Relaxed surfaces of Rb4TlNb7Zr7O42Ti4 (P1)

Miller indices refer to the conventional cell with roughly a = 10.0 Å, b = 11.6 Å, c = 9.5 Å, alpha = 90.0°, beta = 80.3°, gamma = 101.0°. A slab's termination, or an adsorbate's site, needn't be the most stable one. Unless it was free, the lattice is the bulk crystal's, which may come from another functional.

A (100) slab (14 Nb, 84 O, 8 Rb, 8 Ti, 2 Tl and 14 Zr atoms), relaxed in r2SCAN with the first 70 atoms held:
130
Lattice="9.4935 0 0 0.0096 11.6122 0 0 0 34.4739" pbc="T T F"
Zr 4.62 4.677 12.13
Zr 4.675 8.542 12.137
O 9.099 8.542 12.234
O 9.084 0.802 12.267
O 9.087 4.678 12.289
O 4.284 2.733 12.724
O 4.298 6.6 12.693
O 4.32 10.487 12.695
Zr 8.719 2.741 12.755
Zr 8.76 10.475 12.816
Zr 8.755 6.612 12.868
O 2.475 0.824 13.2
O 2.474 4.639 13.247
O 2.516 8.555 13.184
Ti 2.349 6.618 13.724
Ti 2.341 10.471 13.717
Nb 2.3 2.734 13.798
O 7.059 6.585 13.814
O 7.108 2.697 13.854
O 7.125 10.544 13.879
O 5.209 0.818 14.287
O 5.214 4.645 14.32
O 0.664 6.704 14.336
O 5.271 8.551 14.349
O 0.643 10.472 14.331
O 0.553 2.656 14.375
Nb 5.446 2.735 14.823
Nb 5.399 10.481 14.835
Nb 5.404 6.596 14.873
O 3.413 6.659 15.174
O 3.385 10.494 15.186
O 3.399 2.665 15.27
Rb 8.435 0.748 16.29
O 6 2.656 16.498
O 5.986 6.535 16.525
O 5.922 10.612 16.505
Rb 1.649 8.383 16.798
Rb 3.867 0.928 17.676
O 9.187 2.693 18.191
Tl 6.849 4.519 18.201
O 9.213 6.705 18.215
O 9.134 10.323 18.185
Rb 6.756 8.583 18.349
O 2.266 10.453 19.277
O 2.343 2.662 19.486
O 2.346 6.603 19.484
Nb 0.349 2.685 19.809
Nb 0.36 6.591 19.835
Nb 0.345 10.433 19.792
O 5.11 2.715 20.32
O 5.333 10.403 20.263
O 0.498 0.761 20.366
O 0.527 4.637 20.369
O 5.14 6.556 20.35
O 0.543 8.504 20.398
Ti 3.406 2.715 20.934
O 8.174 2.747 20.875
Ti 3.416 6.554 20.913
O 8.156 6.56 20.859
Zr 3.459 10.41 20.862
O 8.24 10.406 20.932
O 3.293 0.815 21.474
O 3.257 4.636 21.512
O 3.306 8.426 21.498
Zr 6.485 2.685 21.82
Zr 6.495 6.567 21.855
Zr 6.55 10.433 21.863
O 1.465 2.693 21.993
O 1.468 6.568 22.015
O 1.48 10.433 21.96
Rb 2.193 10.66 8.388
O 7.355 0.942 8.464
O 7.248 4.61 8.504
O 7.17 8.437 8.479
Tl 5.466 2.601 8.766
Rb 5.04 6.625 8.876
O 0.394 8.674 9.564
O 0.493 0.771 9.765
O 0.484 4.653 9.762
Nb 7.96 8.541 10.023
Nb 8.004 0.784 10.09
Nb 8.021 4.694 10.087
O 3.444 8.54 10.506
O 3.238 0.79 10.6
O 3.273 4.682 10.611
O 8.16 6.601 10.617
O 8.08 10.502 10.64
O 8.152 2.746 10.653
O 6.256 0.931 11.061
O 6.266 4.658 11.087
Ti 1.545 0.833 11.249
Ti 1.552 4.658 11.199
Zr 1.568 8.507 11.161
O 6.35 8.486 11.181
O 1.427 10.541 11.736
O 1.393 2.743 11.78
O 1.425 6.527 11.753
Zr 4.625 0.796 12.125
O 6.143 0.767 22.377
O 6.113 4.624 22.404
O 6.14 8.49 22.376
Zr 1.089 4.632 22.505
Zr 1.145 0.754 22.562
Zr 1.159 8.502 22.616
O 4.339 2.71 22.923
O 4.384 10.443 22.896
O 4.337 6.532 22.958
Ti 4.23 0.752 23.433
Ti 4.254 8.494 23.438
Nb 4.181 4.622 23.521
O 8.961 4.556 23.543
O 8.97 8.478 23.543
O 8.994 0.845 23.571
O 7.06 2.701 23.992
O 7.098 6.543 24.032
O 7.155 10.453 24.024
O 2.519 0.73 24.078
O 2.421 4.545 24.112
O 2.561 8.607 24.08
Nb 7.276 0.772 24.586
Nb 7.306 4.628 24.597
Nb 7.312 8.505 24.62
O 5.251 0.697 24.899
O 5.279 8.562 24.896
O 5.268 4.607 24.982
Rb 0.667 2.754 25.93
O 7.925 0.893 26.184
O 7.985 4.511 26.179
O 7.868 8.529 26.236
Rb 3.568 10.328 26.25

A (100) slab (14 Nb, 84 O, 8 Rb, 8 Ti, 2 Tl and 14 Zr atoms), relaxed in r2SCAN with the first 74 atoms held:
130
Lattice="9.4935 0 0 0.0096 11.6122 0 0 0 34.8422" pbc="T T F"
O 4.284 2.733 12.215
Zr 8.719 2.741 12.246
O 4.298 6.6 12.184
O 4.32 10.487 12.186
Zr 8.76 10.475 12.307
Zr 8.755 6.612 12.358
O 2.475 0.824 12.691
O 2.474 4.639 12.737
O 2.516 8.555 12.675
Ti 2.349 6.618 13.215
Ti 2.341 10.471 13.208
Nb 2.3 2.734 13.289
O 7.108 2.697 13.345
O 7.059 6.585 13.304
O 7.125 10.544 13.37
O 5.209 0.818 13.778
O 5.214 4.645 13.811
O 0.664 6.704 13.827
O 5.271 8.551 13.84
O 0.643 10.472 13.821
O 0.553 2.656 13.866
Nb 5.446 2.735 14.314
Nb 5.399 10.481 14.326
Nb 5.404 6.596 14.364
O 3.413 6.659 14.664
O 3.385 10.494 14.676
O 3.399 2.665 14.761
Rb 8.435 0.748 15.781
O 6 2.656 15.989
O 5.986 6.535 16.015
O 5.922 10.612 15.996
Rb 1.649 8.383 16.289
Rb 3.867 0.928 17.166
O 9.187 2.693 17.682
Tl 6.849 4.519 17.692
O 9.213 6.705 17.706
O 9.134 10.323 17.676
Rb 6.756 8.583 17.84
O 2.266 10.453 18.768
O 2.343 2.662 18.977
O 2.346 6.603 18.975
Nb 0.349 2.685 19.3
Nb 0.36 6.591 19.326
Nb 0.345 10.433 19.283
O 5.11 2.715 19.811
O 5.14 6.556 19.841
O 5.333 10.403 19.754
O 0.498 0.761 19.857
O 0.527 4.637 19.859
O 0.543 8.504 19.888
Ti 3.406 2.715 20.425
O 8.174 2.747 20.365
Ti 3.416 6.554 20.404
O 8.156 6.56 20.35
Zr 3.459 10.41 20.353
O 8.24 10.406 20.423
O 3.293 0.815 20.965
O 3.257 4.636 21.003
O 3.306 8.426 20.989
Zr 6.485 2.685 21.31
Zr 6.495 6.567 21.346
Zr 6.55 10.433 21.354
O 1.465 2.693 21.483
O 1.468 6.568 21.506
O 1.48 10.433 21.451
O 6.185 0.765 21.911
O 6.158 4.624 21.941
O 6.173 8.49 21.91
Zr 1.132 0.754 22.032
Zr 1.1 4.631 21.972
Zr 1.136 8.502 22.084
O 4.35 2.714 22.416
O 4.391 10.446 22.401
O 4.349 6.529 22.463
O 7.3 0.947 7.977
Tl 5.367 2.48 8.046
O 7.164 4.624 8.032
O 7.08 8.399 8.031
Rb 4.874 6.722 8.111
O 0.328 8.526 9.073
O 0.461 0.834 9.265
O 0.45 4.666 9.265
Nb 7.93 8.523 9.534
Nb 8.003 0.781 9.576
Nb 7.969 4.69 9.588
O 3.467 8.442 10.017
O 3.257 0.872 10.094
O 3.258 4.686 10.1
O 8.109 10.495 10.144
O 8.143 2.751 10.175
O 8.119 6.58 10.179
O 6.288 0.908 10.614
Zr 1.571 8.537 10.58
Ti 1.548 0.822 10.677
O 6.285 4.634 10.668
Ti 1.526 4.67 10.677
O 6.398 8.518 10.799
O 1.438 10.543 11.247
O 1.39 2.746 11.297
O 1.426 6.541 11.268
Zr 4.614 0.797 11.567
Zr 4.603 4.676 11.6
Zr 4.665 8.54 11.609
O 9.084 0.8 11.774
O 9.105 4.678 11.809
O 9.125 8.542 11.76
Ti 4.215 0.754 22.898
Ti 4.25 8.485 22.904
Nb 4.174 4.624 22.991
O 9.025 4.542 23.149
O 8.972 8.491 23.097
O 9.029 0.856 23.168
O 7.059 2.701 23.504
O 2.518 0.74 23.57
O 2.434 4.533 23.612
O 7.102 6.536 23.567
O 2.558 8.592 23.555
O 7.146 10.462 23.569
Nb 7.27 0.754 24.045
Nb 7.32 4.638 24.041
Nb 7.298 8.503 24.133
O 5.221 0.773 24.416
O 5.265 8.561 24.391
O 5.246 4.557 24.493
Rb 0.631 2.736 25.21
Rb 3.389 10.281 25.571
O 7.758 0.984 25.723
O 7.812 4.407 25.714
O 7.824 8.52 25.769
Rb 5.757 2.734 26.547
